Relaxed crystal structures

MgHg4S5 (I-4), relaxed in r2SCAN+rVV10:
{"group": "I-4", "cell": {"a": 9.235, "c": 5.843}, "sites": [["Mg", "2a", 0, 0, 0], ["Hg", "8g", 0.2024, 0.4001, 0.002], ["S", "8g", 0.0963, 0.1938, 0.2395], ["S", "2d", 0, 0.5, 0.75]]}

MgHg4SeS4 (I-4), relaxed in r2SCAN+rVV10:
{"group": "I-4", "cell": {"a": 9.309, "c": 5.893}, "sites": [["Mg", "2a", 0, 0, 0], ["Hg", "8g", 0.206, 0.3964, 0.0146], ["S", "8g", 0.0967, 0.1907, 0.241], ["Se", "2d", 0, 0.5, 0.75]]}

MgHg4S5 (I-4m2), relaxed in r2SCAN+rVV10:
{"group": "I-4m2", "cell": {"a": 4.144, "c": 29.04}, "sites": [["Mg", "2a", 0, 0, 0], ["Hg", "4e", 0, 0, 0.4037], ["Hg", "4e", 0, 0, 0.1988], ["S", "4f", 0, 0.5, 0.0448], ["S", "4f", 0, 0.5, 0.8524], ["S", "2c", 0, 0.5, 0.25]]}

MgHg4SeS4 (P21), relaxed in r2SCAN+rVV10:
{"group": "P2_1", "cell": {"a": 7.207, "b": 6.809, "c": 11.021, "beta": 109.17}, "sites": [["Mg", "2a", 0.2346, 0, 0.7995], ["Hg", "2a", 0.8377, 0.0024, 0.0037], ["Hg", "2a", 0.4326, 0.0004, 0.1879], ["Hg", "2a", 0.0189, 0.0002, 0.4007], ["Hg", "2a", 0.6418, 0.9797, 0.6112], ["S", "2a", 0.2327, 0.3592, 0.8012], ["S", "2a", 0.8373, 0.3774, 0.0122], ["S", "2a", 0.443, 0.3758, 0.1916], ["S", "2a", 0.0195, 0.3752, 0.391], ["Se", "2a", 0.6346, 0.3722, 0.6036]]}

MgCd3S4 (Pm-3m), relaxed in r2SCAN+rVV10:
{"group": "Pm-3m", "cell": {"a": 5.384}, "sites": [["Mg", "1a", 0, 0, 0], ["Cd", "3c", 0, 0.5, 0.5], ["S", "3d", 0.5, 0, 0], ["S", "1b", 0.5, 0.5, 0.5]]}

Mg2Hg7Se2S7 (Imm2), relaxed in r2SCAN+rVV10:
{"group": "Imm2", "cell": {"a": 12.518, "b": 12.497, "c": 5.88}, "sites": [["Mg", "4c", 0.3352, 0, 0], ["Hg", "2a", 0, 0, 0.9832], ["Hg", "4d", 0, 0.3421, 0.9933], ["Hg", "8e", 0.1729, 0.1674, 0.5126], ["S", "2b", 0, 0.5, 0.2733], ["S", "4c", 0.1751, 0, 0.7612], ["S", "8e", 0.3333, 0.1593, 0.2429], ["Se", "4d", 0, 0.1692, 0.2529]]}

Mg2Hg8SeS9 (P-4), relaxed in r2SCAN+rVV10:
{"group": "P-4", "cell": {"a": 9.272, "c": 5.869}, "sites": [["Mg", "2g", 0, 0.5, 0.2455], ["Hg", "4h", 0.2089, 0.8985, 0.2624], ["Hg", "4h", 0.6998, 0.3981, 0.7535], ["S", "4h", 0.0986, 0.6903, 0.4881], ["S", "4h", 0.5943, 0.1943, 0.992], ["S", "1d", 0.5, 0.5, 0.5], ["Se", "1a", 0, 0, 0]]}

Ca2MgCdS4 (P4/mmm), relaxed in r2SCAN+rVV10:
{"group": "P4/mmm", "cell": {"a": 5.513, "c": 5.515}, "sites": [["Mg", "1a", 0, 0, 0], ["Cd", "1c", 0.5, 0.5, 0], ["Ca", "2e", 0, 0.5, 0.5], ["S", "2f", 0, 0.5, 0], ["S", "1b", 0, 0, 0.5], ["S", "1d", 0.5, 0.5, 0.5]]}

Mg2Hg8SeS9 (C2), relaxed in r2SCAN+rVV10:
{"group": "C2", "cell": {"a": 7.108, "b": 3.937, "c": 32.558, "beta": 90.67}, "sites": [["Mg", "4c", 0.498, 0.25, 0.2486], ["Hg", "4c", 0.1516, 0.8667, 0.0498], ["Hg", "4c", 0.0268, 0.2747, 0.1505], ["Hg", "4c", 0.9688, 0.2733, 0.3467], ["Hg", "4c", 0.8377, 0.85, 0.4474], ["S", "2a", 0, 0.5067, 0], ["S", "4c", 0.2643, 0.2684, 0.0998], ["S", "4c", 0.8342, 0.2462, 0.2087], ["S", "4c", 0.1616, 0.2469, 0.2885], ["S", "4c", 0.7314, 0.2683, 0.3975], ["Se", "2b", 0, 0.4753, 0.5]]}

Mg2Hg8SeS9 (P-4m2), relaxed in r2SCAN+rVV10:
{"group": "P-4m2", "cell": {"a": 4.162, "c": 29.148}, "sites": [["Mg", "2g", 0, 0.5, 0.2527], ["Hg", "2g", 0, 0.5, 0.0559], ["Hg", "2g", 0, 0.5, 0.8425], ["Hg", "2g", 0, 0.5, 0.6521], ["Hg", "2g", 0, 0.5, 0.4493], ["S", "2f", 0.5, 0.5, 0.1067], ["S", "2e", 0, 0, 0.2085], ["S", "2f", 0.5, 0.5, 0.297], ["S", "2e", 0, 0, 0.3987], ["S", "1c", 0.5, 0.5, 0.5], ["Se", "1a", 0, 0, 0]]}
